Relaxed structures: Fm-3m CsF(100) on Fm-3m PbSe(100)

1 cell of CsF(100) on 1 of PbSe(100), with [01-1] along [011]; the film is strained by +3.3% and +3.3% in the plane and −1.2% along its normal. The learned potential PET-MAD placed the film on the substrate, for up to three pairs of terminations. DFT then relaxed up to 6 Å on each side of the interface, with the rest of the substrate held and the rest of the film rigid, and the same atoms of each slab alone.

The strained slab of Fm-3m CsF(100) alone (7 Cs and 7 F atoms), relaxed in r2SCAN+rVV10:
14
Lattice="4.3452 0 0 0 4.3452 0 0 0 30.72" pbc="T T F"
Cs 2.265 2.193 6.503
F 0.095 0.026 6.595
F 2.268 2.196 9.411
Cs 0.108 0.015 9.472
F 0.116 0.013 12.427
Cs 2.288 2.186 12.427
Cs 0.116 0.013 15.367
F 2.288 2.186 15.367
F 0.116 0.013 18.308
Cs 2.288 2.186 18.308
Cs 0.125 0.022 21.256
F 2.279 2.188 21.308
F 0.11 0.011 24.127
Cs 2.286 2.186 24.217
